Relaxed structures from a DFT study of interstitial O in a stack of monoclinic HfO2(010) between W(110) electrodes

They can include metastable forms and reference structures, such as a clean host or a free molecule. Learned potentials proposed many of the starting structures, and made any amorphous part.

A periodic cell (Hf56O113W75), relaxed in r2SCAN:
244
Lattice="10.59 0 0 -1.6816 10.0883 0 0.0803 -0.7164 30.0287" pbc="T T T"
W 6.14 7.561 0.032
W 5.561 2.261 0.101
W 3.234 4.26 0.118
W 5.826 4.884 0.068
W 8.535 5.56 0.135
W 0.693 6.209 0.121
W 3.37 6.916 0.151
W 4.115 0.489 2.179
W 6.847 1.163 2.163
W 9.557 1.837 2.164
W 1.677 2.513 2.175
W 4.379 3.18 2.244
W 9.819 4.506 2.229
W 7.36 6.551 2.24
W 4.901 8.579 2.203
W 7.632 9.236 2.186
W -0.259 9.915 2.182
W 7.111 3.855 2.255
W 1.924 5.19 2.25
W 4.661 5.872 2.284
W -0.531 7.23 2.255
W 2.182 7.909 2.261
W 8.084 0.162 4.411
W 0.2 0.841 4.433
W 2.9 1.508 4.442
W 5.622 2.173 4.438
W 8.337 2.842 4.437
W 6.14 7.566 4.44
W 3.675 9.582 4.432
W 0.452 3.517 4.46
W 3.155 4.19 4.489
W 5.883 4.869 4.464
W 8.596 5.538 4.475
W 0.704 6.22 4.481
W 3.415 6.891 4.475
W 8.846 8.234 4.45
W 0.945 8.916 4.454
W 6.841 1.166 6.632
W 4.936 8.586 6.642
W 4.125 0.506 6.662
W 9.579 1.819 6.655
W 4.384 3.192 6.7
W 7.116 3.857 6.684
W -0.737 4.544 6.714
W 1.911 5.182 6.719
W 4.667 5.888 6.669
W 7.391 6.539 6.695
W -0.531 7.199 6.725
W 2.186 7.898 6.682
W 7.61 9.22 6.665
W -0.262 9.906 6.691
W 1.664 2.518 6.76
W 8.367 2.88 8.726
W 3.356 6.912 8.735
W 3.679 9.59 8.799
W 8.057 0.181 8.919
W 0.055 0.765 8.871
W 2.966 1.521 8.927
W 5.652 2.147 8.901
W 3.214 4.25 8.86
W 5.915 4.884 8.884
W 6.104 7.54 8.867
W 0.869 8.942 8.884
W 0.646 6.245 8.996
W 8.817 8.198 8.973
W 0.491 3.511 9.122
W 8.576 5.489 9.065
O 2.31 3.061 10.308
O 2.609 0.145 10.617
O 0.087 1.892 10.569
O 4.527 4.78 10.565
O 3.611 9.52 10.816
O 7.949 0.07 10.886
O 5.549 7.527 10.851
O 5.894 2.372 11.016
Hf 7.297 8.511 11.448
Hf 7.819 3.461 11.529
Hf 3.969 2.94 11.595
Hf 1.954 8.653 11.56
Hf 0.136 5.722 11.931
Hf 0.99 0.746 11.952
Hf 5.438 5.919 12.038
Hf 6.348 0.563 12.106
O 1.826 6.85 12.503
O 2.655 1.785 12.676
O 7.928 1.853 12.739
O 7.155 6.865 12.697
O 9.223 4.408 12.787
O 8.51 9.506 12.886
O 4 4.417 13.045
O 6.604 4.409 12.999
O 1.233 4.501 13.117
O 0.565 9.374 13.082
O 3.17 9.491 13.191
O 5.15 1.929 13.297
O -0.795 6.868 13.322
O 5.844 9.403 13.269
O 4.422 6.892 13.442
O 0.076 1.801 13.451
Hf 8.947 0.727 14.137
Hf 2.705 5.774 14.067
Hf 8.105 5.763 14.076
Hf 3.574 0.726 14.188
Hf 0.1 3.505 14.547
Hf -0.755 8.539 14.536
Hf 5.347 3.556 14.613
Hf 4.508 8.563 14.65
O 8.942 2.47 15.218
O 2.74 7.496 15.226
O 8.109 7.497 15.193
O 3.655 2.468 15.279
O 6.803 4.896 15.546
O 2.32 -0.152 15.608
O 10.296 -0.153 15.63
O 1.521 4.898 15.613
O 9.46 4.913 15.601
O 4.974 -0.128 15.734
O 7.656 -0.123 15.676
O 4.147 4.925 15.675
O 6.293 2.436 16.002
O 0.993 2.463 16.036
O 0.135 7.492 16.021
O 5.448 7.493 16.067
Hf 2.716 3.527 16.741
Hf 8.015 3.506 16.693
Hf 1.868 8.549 16.742
Hf 7.192 8.548 16.709
Hf 0.137 5.759 17.136
Hf 0.969 0.729 17.154
Hf 6.284 0.723 17.178
Hf 5.426 5.774 17.172
O 2.7 1.769 17.813
O 8.008 1.789 17.811
O 1.863 6.816 17.821
O 7.182 6.805 17.798
O 9.298 4.383 18.147
O 3.996 4.39 18.197
O 6.642 4.367 18.229
O 3.162 9.414 18.216
O 8.461 9.425 18.165
O 1.348 4.379 18.268
O 0.507 9.418 18.252
O 5.817 9.414 18.27
O 0.064 1.777 18.634
O 5.356 1.785 18.634
O -0.76 6.807 18.629
O 4.518 6.823 18.641
Hf 3.624 0.734 19.309
Hf 8.914 0.723 19.306
Hf 2.778 5.778 19.326
Hf 8.082 5.751 19.293
Hf 0.064 3.508 19.748
Hf 5.358 3.519 19.741
Hf -0.756 8.532 19.738
Hf 4.533 8.562 19.758
O 3.615 2.477 20.379
O 8.904 2.47 20.373
O 2.802 7.502 20.43
O 8.102 7.481 20.38
O 6.785 4.897 20.736
O 2.348 -0.157 20.759
O 10.282 -0.158 20.84
O 7.634 -0.148 20.759
O 1.493 4.912 20.778
O 4.986 -0.136 20.871
O 4.14 4.9 20.869
O 9.433 4.893 20.872
O 6.259 2.447 21.21
O 0.973 2.456 21.21
O 0.157 7.498 21.228
O 5.471 7.471 21.192
Hf 2.699 3.517 21.898
Hf 7.976 3.509 21.882
Hf 7.181 8.53 21.867
Hf 1.883 8.572 21.915
Hf 0.994 0.701 22.306
Hf 6.241 0.748 22.357
Hf 0.142 5.77 22.354
Hf 5.403 5.779 22.355
O 2.727 1.772 22.932
O 8.009 1.75 22.949
O 7.164 6.825 23.038
O 1.859 6.865 23.056
O 6.597 4.345 23.34
O 5.805 9.339 23.313
O 9.265 4.344 23.402
O 1.334 4.364 23.435
O 3.949 4.415 23.388
O 8.501 9.328 23.37
O 0.525 9.431 23.428
O 3.168 9.433 23.393
O 0.099 1.722 23.781
O -0.713 6.806 23.848
O 4.467 6.849 23.816
O 5.346 1.833 23.852
Hf 8.897 0.608 24.364
Hf 3.584 0.788 24.51
Hf 8.091 5.73 24.45
Hf 2.751 5.762 24.504
Hf -0.022 3.414 24.938
Hf 4.548 8.624 24.905
Hf 5.295 3.58 24.963
Hf -0.665 8.582 25.003
O 7.37 0.098 25.619
O 9.059 2.158 25.62
O 3.485 2.518 25.624
O 6.706 4.967 25.724
O 2.373 -0.133 25.915
O 4.939 -0.058 25.935
O 1.317 4.942 25.91
O 8.549 7.19 25.857
O 4.012 4.93 26.029
O 3.059 7.374 25.963
O 10.122 -0.402 26.091
O 9.262 4.619 26.163
O 5.809 7.55 26.291
O 0.496 7.564 26.444
O 0.826 2.421 26.529
O 6.126 2.655 26.596
Hf 2.473 3.611 27.046
Hf 1.957 8.882 27.149
Hf -0.215 5.927 27.346
Hf 7.464 8.064 27.341
Hf 6.417 0.733 27.371
Hf 9.927 1.241 27.381
Hf 7.474 4.068 27.376
Hf 4.459 6.53 27.49
O 8.236 -0.286 27.913
O 8.199 2.168 27.921
O 3.994 8.716 27.884
O 8.495 6.063 28.218
O 5.97 5.242 28.279
O 4.543 0.875 28.439
O 0.689 4.388 28.378
O 3.277 4.966 28.445
O 2.358 2.405 28.754
W 8.167 -0.584 29.943
W 3.015 0.73 29.883
W 8.402 2.223 29.949
W 3.728 8.721 29.886
W 0.33 0.027 29.988
W 0.505 2.754 29.951
W 8.95 7.473 29.981
W 1.023 8.179 29.998

A periodic cell (Hf56O113W75), relaxed in r2SCAN:
244
Lattice="10.59 0 0 -1.6816 10.0883 0 0.0803 -0.7164 30.0287" pbc="T T T"
W 5.76 4.888 0.003
W 0.779 6.176 0.045
W 6.133 7.558 0.022
W 5.575 2.251 0.104
W 3.326 6.869 0.107
W 3.215 4.238 0.167
W 8.525 5.499 0.155
W 4.125 0.454 2.192
W 6.855 1.142 2.163
W 9.567 1.806 2.155
W 1.664 2.473 2.189
W 7.104 3.834 2.247
W 9.827 4.482 2.221
W 7.358 6.521 2.229
W -0.514 7.192 2.226
W 2.193 7.873 2.248
W 4.907 8.556 2.188
W 7.643 9.214 2.176
W -0.254 9.883 2.152
W 4.387 3.163 2.258
W 1.917 5.163 2.261
W 4.676 5.856 2.275
W 8.09 0.135 4.405
W 0.202 0.811 4.432
W 2.9 1.48 4.44
W 5.629 2.148 4.44
W 8.342 2.821 4.431
W 6.148 7.545 4.434
W 8.855 8.207 4.432
W 0.949 8.89 4.447
W 3.684 9.558 4.43
W 0.453 3.49 4.465
W 3.16 4.167 4.49
W 5.885 4.846 4.458
W 8.6 5.514 4.464
W 0.708 6.197 4.477
W 3.422 6.869 4.471
W 6.845 1.146 6.631
W 4.942 8.564 6.642
W 4.129 0.482 6.661
W 9.582 1.795 6.65
W 4.389 3.172 6.698
W 7.122 3.838 6.68
W -0.735 4.522 6.713
W 1.915 5.161 6.717
W 4.673 5.869 6.666
W 7.397 6.518 6.688
W -0.527 7.177 6.719
W 2.192 7.876 6.678
W 7.616 9.197 6.66
W -0.258 9.881 6.685
W 1.668 2.496 6.759
W 8.368 2.864 8.725
W 3.359 6.893 8.732
W 3.68 9.572 8.798
W 8.059 0.164 8.915
W 0.057 0.75 8.866
W 2.969 1.501 8.926
W 5.653 2.13 8.897
W 3.22 4.232 8.858
W 5.921 4.868 8.884
W 6.111 7.522 8.866
W 0.87 8.922 8.885
W 0.653 6.227 8.99
W 8.819 8.184 8.971
W 0.493 3.495 9.116
W 8.581 5.471 9.063
O 2.312 3.045 10.305
O 2.606 0.136 10.618
O 0.084 1.878 10.564
O 4.531 4.773 10.566
O 5.555 7.519 10.847
O 3.617 9.505 10.818
O 7.951 0.061 10.884
O 5.893 2.369 11.015
Hf 7.302 8.506 11.446
Hf 7.814 3.466 11.526
Hf 3.971 2.94 11.595
Hf 1.954 8.652 11.563
Hf 0.127 5.724 11.931
Hf 0.99 0.747 11.955
Hf 5.434 5.919 12.04
Hf 6.348 0.563 12.101
O 1.818 6.852 12.505
O 2.654 1.786 12.676
O 7.93 1.854 12.732
O 7.149 6.868 12.702
O 9.218 4.411 12.791
O 8.507 9.509 12.888
O 3.995 4.421 13.047
O 6.6 4.412 13.003
O 1.227 4.505 13.119
O 0.564 9.377 13.087
O 3.168 9.498 13.193
O 5.15 1.933 13.3
O -0.801 6.873 13.324
O 5.841 9.409 13.273
O 4.417 6.897 13.443
O 0.075 1.806 13.453
Hf 8.943 0.734 14.136
Hf 2.7 5.781 14.068
Hf 8.101 5.769 14.08
Hf 3.572 0.732 14.19
Hf 0.095 3.511 14.547
Hf -0.759 8.545 14.538
Hf 5.342 3.562 14.615
Hf 4.504 8.57 14.652
O 8.935 2.478 15.218
O 2.735 7.504 15.228
O 8.105 7.504 15.197
O 3.65 2.476 15.282
O 2.316 -0.142 15.612
O 10.292 -0.145 15.632
O 1.516 4.908 15.616
O 6.797 4.905 15.551
O 9.456 4.92 15.604
O 4.97 -0.121 15.738
O 7.651 -0.113 15.679
O 4.143 4.931 15.682
O 6.287 2.445 16.007
O 0.989 2.475 16.039
O 0.133 7.501 16.025
O 5.443 7.503 16.072
Hf 2.712 3.539 16.744
Hf 8.011 3.516 16.695
Hf 1.865 8.56 16.745
Hf 7.188 8.56 16.711
Hf 0.133 5.769 17.138
Hf 0.965 0.74 17.155
Hf 6.279 0.733 17.183
Hf 5.421 5.785 17.177
O 2.695 1.783 17.817
O 8.004 1.8 17.814
O 1.86 6.829 17.828
O 7.177 6.817 17.801
O 9.292 4.396 18.149
O 3.989 4.406 18.209
O 6.637 4.379 18.235
O 3.159 9.429 18.223
O 8.457 9.438 18.167
O 1.344 4.393 18.273
O 0.503 9.43 18.252
O 5.813 9.426 18.275
O 0.059 1.79 18.636
O 5.353 1.802 18.64
O -0.765 6.819 18.63
O 4.517 6.834 18.652
Hf 8.91 0.737 19.309
Hf 3.621 0.755 19.313
Hf 2.773 5.795 19.332
Hf 8.077 5.764 19.296
Hf 0.061 3.522 19.75
Hf 5.35 3.537 19.75
Hf -0.759 8.544 19.736
Hf 4.53 8.577 19.767
O 3.609 2.498 20.39
O 8.902 2.485 20.378
O 2.8 7.515 20.439
O 8.098 7.495 20.384
O 6.779 4.916 20.743
O 2.346 -0.141 20.754
O 7.629 -0.131 20.763
O 10.279 -0.144 20.838
O 1.489 4.934 20.786
O 4.983 -0.119 20.877
O 4.136 4.912 20.904
O 9.43 4.911 20.87
O 0.98 2.478 21.208
O 6.254 2.466 21.214
O 0.159 7.513 21.229
O 5.464 7.485 21.207
Hf 2.693 3.548 21.916
Hf 7.969 3.531 21.883
Hf 7.176 8.544 21.871
Hf 1.879 8.593 21.918
Hf 0.99 0.716 22.297
Hf 6.237 0.774 22.363
Hf 0.134 5.788 22.357
Hf 5.401 5.8 22.383
O 2.719 1.8 22.937
O 8.001 1.772 22.949
O 7.162 6.846 23.054
O 1.856 6.887 23.081
O 5.798 9.36 23.312
O 1.323 4.389 23.441
O 6.593 4.362 23.355
O 9.26 4.365 23.392
O 8.496 9.344 23.368
O 0.52 9.446 23.401
O 3.163 9.469 23.398
O 3.932 4.453 23.457
O 0.085 1.742 23.758
O 5.344 1.88 23.863
O -0.725 6.824 23.853
O 4.475 6.866 23.852
Hf 8.891 0.624 24.355
Hf 3.578 0.82 24.505
Hf 8.089 5.738 24.464
Hf 2.739 5.819 24.544
Hf -0.016 3.428 24.922
Hf 4.532 8.668 24.915
Hf 5.27 3.598 24.998
Hf -0.658 8.604 25
O 7.355 0.145 25.611
O 9.071 2.168 25.613
O 3.468 2.558 25.646
O 6.671 5.01 25.734
O 2.355 -0.093 25.852
O 4.922 -0.012 25.943
O 1.303 4.964 25.924
O 8.595 7.171 25.923
O 3.067 7.426 25.944
O 10.117 -0.394 26.078
O 9.252 4.627 26.109
O 3.944 4.956 26.233
O 5.826 7.615 26.3
O 0.51 7.62 26.449
O 0.845 2.418 26.501
O 6.137 2.678 26.59
Hf 2.44 3.609 27.095
Hf 1.928 8.976 27.189
Hf -0.21 5.951 27.292
Hf 6.417 0.767 27.381
Hf 9.93 1.262 27.359
Hf 7.49 4.104 27.37
Hf 7.489 8.113 27.358
Hf 4.491 6.607 27.487
O 8.237 -0.254 27.9
O 8.228 2.207 27.916
O 3.982 8.741 27.889
O 0.608 4.34 28.345
O 6.001 5.315 28.267
O 8.549 5.898 28.26
O 4.549 0.878 28.428
O 2.1 -0.429 28.59
O 2.326 2.402 28.773
W 8.191 -0.585 29.945
W 0.356 -0.063 29.893
W 3.087 0.77 29.945
W 8.396 2.189 29.945
W 3.73 8.709 29.903
W 0.522 2.698 29.968
W 8.908 7.388 29.969
W 1.019 8.121 29.973

A periodic cell (Hf56O113W75), relaxed in r2SCAN:
244
Lattice="10.59 0 0 -1.6816 10.0883 0 0.0803 -0.7164 30.0287" pbc="T T T"
W 0.47 3.307 0.002
W 6.17 7.491 0.033
W 0.908 8.877 0.038
W 5.512 2.196 0.08
W 0.732 6.112 0.095
W 3.286 6.844 0.086
W 3.211 4.194 0.227
W 8.614 5.377 0.159
W 4.082 0.432 2.191
W 6.805 1.095 2.18
W 9.512 1.76 2.191
W 1.628 2.438 2.24
W 4.347 3.117 2.249
W 7.052 3.794 2.247
W 9.777 4.454 2.245
W 7.339 6.502 2.222
W 2.17 7.826 2.246
W 4.875 8.508 2.177
W 7.606 9.172 2.209
W -0.287 9.842 2.196
W 1.885 5.13 2.288
W 4.653 5.82 2.262
W -0.554 7.164 2.255
W 8.049 0.094 4.416
W 5.596 2.109 4.45
W 8.304 2.784 4.441
W 6.118 7.502 4.439
W 3.646 9.514 4.431
W 0.169 0.776 4.46
W 2.878 1.446 4.459
W 0.418 3.453 4.491
W 3.132 4.135 4.502
W 5.848 4.809 4.458
W 8.561 5.479 4.479
W 0.673 6.162 4.485
W 3.391 6.834 4.469
W 8.825 8.175 4.457
W 0.924 8.86 4.467
W 6.811 1.113 6.633
W 4.909 8.53 6.645
W 4.098 0.451 6.673
W 9.548 1.761 6.663
W 4.359 3.14 6.708
W 7.088 3.806 6.687
W 9.82 4.493 6.725
W 1.885 5.131 6.729
W 4.645 5.837 6.673
W 7.359 6.486 6.693
W -0.56 7.147 6.729
W 2.163 7.843 6.687
W 7.582 9.162 6.673
W -0.287 9.848 6.696
W 1.636 2.464 6.772
W 8.335 2.835 8.727
W 3.333 6.864 8.74
W 3.661 9.537 8.806
W 8.03 0.136 8.916
W 0.033 0.716 8.874
W 2.948 1.471 8.935
W 5.623 2.106 8.899
W 3.189 4.199 8.862
W 5.893 4.846 8.892
W 6.085 7.495 8.88
W 0.847 8.89 8.897
W 0.625 6.197 8.994
W 8.794 8.151 8.974
W 0.466 3.464 9.123
W 8.558 5.44 9.075
O 2.289 3.015 10.316
O 2.59 0.119 10.62
O 0.052 1.853 10.565
O 4.491 4.777 10.564
O 3.612 9.508 10.822
O 7.946 0.059 10.883
O 5.546 7.525 10.861
O 5.888 2.368 11.014
Hf 7.296 8.507 11.448
Hf 7.821 3.469 11.53
Hf 3.965 2.936 11.589
Hf 1.955 8.646 11.561
Hf 0.134 5.72 11.928
Hf 0.991 0.746 11.956
Hf 5.437 5.909 12.029
Hf 6.349 0.565 12.1
O 1.828 6.847 12.502
O 2.658 1.781 12.677
O 7.933 1.854 12.73
O 7.152 6.863 12.696
O 9.227 4.409 12.796
O 8.512 9.51 12.884
O 4.003 4.417 13.045
O 6.607 4.41 13
O 1.239 4.501 13.112
O 0.57 9.375 13.088
O 3.174 9.496 13.191
O 5.155 1.933 13.299
O -0.793 6.875 13.319
O 5.849 9.408 13.267
O 4.429 6.893 13.44
O 0.081 1.809 13.45
Hf 8.95 0.738 14.132
Hf 2.71 5.781 14.061
Hf 8.108 5.774 14.074
Hf 3.581 0.733 14.186
Hf 0.102 3.516 14.541
Hf -0.75 8.548 14.533
Hf 5.35 3.564 14.608
Hf 4.513 8.568 14.643
O 8.944 2.484 15.211
O 2.743 7.508 15.219
O 8.112 7.511 15.188
O 3.66 2.48 15.277
O 6.806 4.912 15.544
O 2.327 -0.136 15.61
O 10.304 -0.139 15.625
O 1.525 4.914 15.608
O 9.466 4.927 15.602
O 4.984 -0.117 15.731
O 7.663 -0.106 15.672
O 4.153 4.937 15.675
O 0.999 2.481 16.034
O 6.3 2.452 16.002
O 0.142 7.509 16.021
O 5.454 7.512 16.069
Hf 2.725 3.546 16.735
Hf 8.024 3.527 16.689
Hf 1.88 8.568 16.737
Hf 7.203 8.569 16.703
Hf 0.981 0.748 17.146
Hf 0.147 5.777 17.13
Hf 6.296 0.741 17.171
Hf 5.438 5.79 17.165
O 2.713 1.79 17.808
O 8.023 1.809 17.804
O 1.881 6.833 17.811
O 7.199 6.822 17.783
O 9.31 4.408 18.144
O 4.008 4.413 18.197
O 6.655 4.387 18.223
O 0.522 9.44 18.25
O 3.175 9.44 18.211
O 8.476 9.452 18.156
O 1.361 4.401 18.262
O 5.833 9.436 18.268
O 0.084 1.802 18.634
O 5.374 1.808 18.635
O -0.738 6.83 18.631
O 4.541 6.842 18.647
Hf 3.637 0.765 19.304
Hf 8.932 0.753 19.298
Hf 2.793 5.806 19.316
Hf 8.095 5.785 19.286
Hf 0.078 3.538 19.739
Hf 5.372 3.543 19.736
Hf -0.742 8.562 19.732
Hf 4.546 8.592 19.748
O 3.624 2.512 20.373
O 8.92 2.503 20.363
O 2.806 7.536 20.41
O 8.102 7.532 20.35
O 6.796 4.928 20.722
O 2.362 -0.118 20.756
O 7.648 -0.107 20.756
O 10.303 -0.118 20.83
O 1.511 4.947 20.768
O 5.004 -0.105 20.868
O 4.156 4.927 20.885
O 9.449 4.93 20.863
O 0.984 2.503 21.222
O 6.279 2.478 21.209
O 0.169 7.537 21.237
O 5.465 7.524 21.206
Hf 7.997 3.549 21.872
Hf 2.72 3.56 21.905
Hf 1.907 8.608 21.901
Hf 7.202 8.578 21.862
Hf 1.01 0.75 22.302
Hf 6.279 0.777 22.346
Hf 0.171 5.797 22.34
Hf 5.43 5.818 22.343
O 2.762 1.81 22.925
O 8.049 1.789 22.943
O 7.22 6.828 22.934
O 1.92 6.891 23.04
O 6.616 4.376 23.324
O 5.841 9.381 23.326
O 8.525 9.412 23.349
O 1.365 4.405 23.415
O 9.302 4.376 23.382
O 3.974 4.454 23.433
O 0.553 9.467 23.406
O 3.197 9.47 23.384
O 0.156 1.769 23.828
O 5.396 1.871 23.856
O -0.625 6.816 23.878
O 4.528 6.866 23.856
Hf 8.927 0.687 24.394
Hf 8.105 5.785 24.424
Hf 3.62 0.817 24.488
Hf 2.776 5.819 24.511
Hf -0.017 3.49 24.929
Hf -0.659 8.632 24.947
Hf 4.578 8.667 24.908
Hf 5.329 3.611 24.954
O 8.276 7.47 25.498
O 7.416 0.13 25.641
O 9.054 2.278 25.63
O 3.54 2.559 25.615
O 6.731 4.994 25.699
O 2.397 -0.056 25.887
O 4.972 -0.02 25.924
O 1.339 4.92 25.867
O 3.045 7.427 25.941
O 10.187 -0.271 26.119
O 9.299 4.823 26.157
O 4.019 4.96 26.18
O 5.76 7.606 26.351
O 0.442 7.652 26.451
O 0.829 2.545 26.599
O 6.191 2.69 26.591
Hf 2.547 3.599 27.057
Hf 7.516 8.195 27.228
Hf 1.948 8.98 27.164
Hf 7.543 4.086 27.323
Hf 6.397 0.757 27.389
Hf 9.985 1.303 27.449
Hf 0.069 5.931 27.376
Hf 4.451 6.591 27.495
O 8.192 -0.236 27.94
O 3.962 8.75 27.901
O 8.29 2.248 27.98
O 8.798 6.749 27.962
O 2.06 5.44 28.231
O 6.106 5.372 28.242
O 4.418 0.861 28.367
O 2.264 2.481 28.76
O -0.337 4.287 28.76
W 8.132 -0.647 29.935
W 2.97 0.699 29.861
W 8.934 7.395 29.913
W 3.694 8.658 29.908
W 0.269 -0.053 30.014
W 8.293 2.081 30.014
W 5.847 4.124 30.018

A periodic cell (Hf56O113W75), relaxed in r2SCAN:
244
Lattice="10.59 0 0 -1.6816 10.0883 0 0.0803 -0.7164 30.0287" pbc="T T T"
W 0.398 3.444 0.032
W 6.166 7.483 0.035
W 0.942 8.796 0.026
W 0.109 0.648 0.125
W 5.85 4.814 0.091
W 0.661 6.085 0.05
W 5.562 2.189 0.166
W 8.673 5.422 0.174
W 3.371 6.847 0.178
W 4.072 0.441 2.196
W 6.814 1.105 2.183
W 9.514 1.763 2.226
W 1.656 2.457 2.191
W 4.325 3.125 2.231
W 7.339 6.502 2.242
W 4.869 8.517 2.207
W 7.586 9.15 2.246
W -0.288 9.842 2.211
W 7.076 3.799 2.275
W 9.792 4.459 2.264
W 1.903 5.142 2.281
W 4.627 5.81 2.27
W -0.538 7.174 2.271
W 2.157 7.861 2.252
W 8.046 0.094 4.445
W 3.645 9.526 4.433
W 0.171 0.78 4.456
W 2.869 1.45 4.454
W 5.584 2.12 4.452
W 8.299 2.786 4.465
W 0.425 3.459 4.495
W 3.122 4.135 4.492
W 5.844 4.812 4.465
W 8.565 5.477 4.498
W 0.677 6.161 4.486
W 3.387 6.838 4.48
W 6.109 7.496 4.451
W 8.822 8.173 4.467
W 0.922 8.856 4.473
W 6.803 1.112 6.645
W 4.094 0.454 6.674
W 9.547 1.765 6.675
W 4.353 3.142 6.708
W 7.08 3.808 6.698
W 9.82 4.489 6.732
W 1.885 5.134 6.73
W 4.633 5.836 6.678
W 7.358 6.486 6.708
W -0.56 7.143 6.737
W 2.156 7.845 6.687
W 4.903 8.531 6.657
W 7.579 9.163 6.675
W -0.294 9.851 6.705
W 1.636 2.464 6.772
W 8.33 2.831 8.733
W 3.327 6.865 8.746
W 3.646 9.535 8.811
W 8.031 0.14 8.921
W 0.029 0.717 8.88
W 2.945 1.469 8.938
W 5.616 2.106 8.905
W 3.182 4.199 8.863
W 5.887 4.846 8.898
W 6.077 7.497 8.88
W 0.846 8.892 8.9
W 0.613 6.196 9
W 8.794 8.15 8.983
W 0.464 3.465 9.126
W 8.545 5.445 9.086
O 2.286 3.013 10.317
O 2.588 0.122 10.624
O 0.051 1.857 10.572
O 4.479 4.78 10.568
O 3.608 9.513 10.826
O 7.94 0.059 10.888
O 5.541 7.529 10.865
O 5.885 2.372 11.018
Hf 7.293 8.506 11.449
Hf 7.82 3.47 11.534
Hf 3.96 2.936 11.59
Hf 1.953 8.648 11.565
Hf 0.131 5.722 11.929
Hf 0.988 0.746 11.958
Hf 5.435 5.909 12.028
Hf 6.345 0.567 12.104
O 1.826 6.846 12.5
O 2.654 1.782 12.681
O 7.93 1.855 12.734
O 7.15 6.864 12.697
O 9.226 4.408 12.799
O 8.509 9.51 12.887
O 4.002 4.416 13.047
O 6.606 4.411 13.002
O 1.236 4.501 13.113
O 0.567 9.375 13.09
O 3.17 9.496 13.193
O 5.152 1.932 13.301
O -0.795 6.875 13.321
O 5.845 9.409 13.271
O 4.426 6.892 13.44
O 0.078 1.808 13.454
Hf 8.947 0.739 14.133
Hf 2.708 5.779 14.061
Hf 8.106 5.775 14.074
Hf 3.578 0.733 14.187
Hf 0.1 3.517 14.541
Hf -0.754 8.548 14.533
Hf 5.348 3.565 14.607
Hf 4.51 8.567 14.642
O 8.942 2.484 15.212
O 2.739 7.507 15.217
O 8.109 7.511 15.189
O 3.659 2.479 15.279
O 6.804 4.912 15.543
O 2.324 -0.136 15.611
O 10.301 -0.139 15.628
O 1.522 4.913 15.609
O 9.463 4.927 15.604
O 4.981 -0.118 15.73
O 7.661 -0.106 15.673
O 4.15 4.938 15.67
O 0.996 2.481 16.036
O 6.3 2.453 16.001
O 0.137 7.509 16.022
O 5.453 7.512 16.067
Hf 2.723 3.545 16.733
Hf 8.024 3.528 16.689
Hf 1.876 8.565 16.734
Hf 7.201 8.569 16.703
Hf 0.979 0.748 17.147
Hf 0.146 5.777 17.131
Hf 6.294 0.74 17.166
Hf 5.435 5.788 17.16
O 2.71 1.789 17.808
O 8.022 1.81 17.805
O 1.878 6.831 17.806
O 7.196 6.822 17.784
O 9.31 4.407 18.148
O 4.009 4.409 18.187
O 6.654 4.386 18.217
O 0.52 9.438 18.249
O 3.171 9.438 18.206
O 8.473 9.453 18.159
O 1.361 4.401 18.268
O 5.831 9.436 18.265
O 0.084 1.802 18.638
O 5.372 1.802 18.631
O -0.737 6.83 18.634
O 4.533 6.842 18.636
Hf 3.633 0.757 19.301
Hf 8.931 0.754 19.296
Hf 2.79 5.8 19.314
Hf 8.095 5.787 19.284
Hf 0.077 3.537 19.743
Hf 5.377 3.538 19.726
Hf -0.746 8.566 19.733
Hf 4.542 8.589 19.737
O 8.099 7.533 20.35
O 3.628 2.507 20.368
O 8.92 2.502 20.366
O 2.799 7.535 20.401
O 6.798 4.924 20.713
O 2.357 -0.123 20.753
O 7.65 -0.105 20.751
O 10.301 -0.119 20.84
O 1.51 4.939 20.779
O 4.156 4.928 20.846
O 5.002 -0.109 20.861
O 9.447 4.927 20.871
O 0.979 2.5 21.227
O 6.286 2.476 21.205
O 0.151 7.536 21.244
O 5.472 7.528 21.187
Hf 2.727 3.541 21.893
Hf 8 3.55 21.872
Hf 1.901 8.601 21.897
Hf 7.203 8.583 21.86
Hf 1.011 0.754 22.317
Hf 6.282 0.762 22.33
Hf 0.169 5.801 22.346
Hf 5.416 5.816 22.311
O 2.775 1.783 22.907
O 7.212 6.827 22.926
O 8.053 1.795 22.955
O 1.907 6.881 23.011
O 6.61 4.384 23.307
O 5.841 9.389 23.321
O 3.981 4.442 23.362
O 9.286 4.385 23.405
O 3.196 9.448 23.38
O 8.524 9.427 23.366
O 0.549 9.457 23.416
O 1.365 4.402 23.457
O 0.159 1.797 23.831
O 5.419 1.83 23.844
O 4.501 6.873 23.794
O -0.619 6.797 23.902
Hf 8.943 0.7 24.387
Hf 8.078 5.799 24.419
Hf 3.636 0.789 24.489
Hf 2.767 5.803 24.493
Hf 0 3.539 24.948
Hf 5.342 3.599 24.898
Hf 4.582 8.636 24.891
Hf -0.638 8.623 24.97
O 3.53 2.562 25.497
O 8.261 7.507 25.452
O 7.485 0.052 25.673
O 9.096 2.262 25.657
O 6.757 4.939 25.701
O 2.451 -0.105 25.907
O 3.032 7.396 25.896
O 5.007 -0.039 25.964
O 1.336 5.026 25.966
O 4.066 4.951 25.989
O 10.241 -0.25 26.197
O 5.769 7.51 26.234
O 9.263 4.759 26.254
O 0.873 2.59 26.549
O 0.43 7.623 26.462
O 6.126 2.644 26.584
Hf 2.625 3.605 26.98
Hf 7.419 8.245 27.146
Hf 1.985 8.841 27.138
Hf 6.448 0.758 27.383
Hf 10.053 1.4 27.432
Hf 7.503 4.016 27.362
Hf -0.134 5.973 27.433
Hf 4.516 6.49 27.486
O 8.192 2.13 27.93
O 8.743 6.951 27.923
O 4.006 8.514 27.879
O 8.146 -0.277 27.995
O 6.104 5.297 28.279
O 3.177 2.335 28.4
O 3.323 4.986 28.411
O 4.692 0.447 28.637
O 1.085 1.104 28.737
W 2.863 0.8 29.835
W 8.937 7.41 29.927
W 3.705 8.731 29.866
W 8.134 -0.657 29.966
W 8.368 2.149 29.964
W 3.274 3.507 30.02
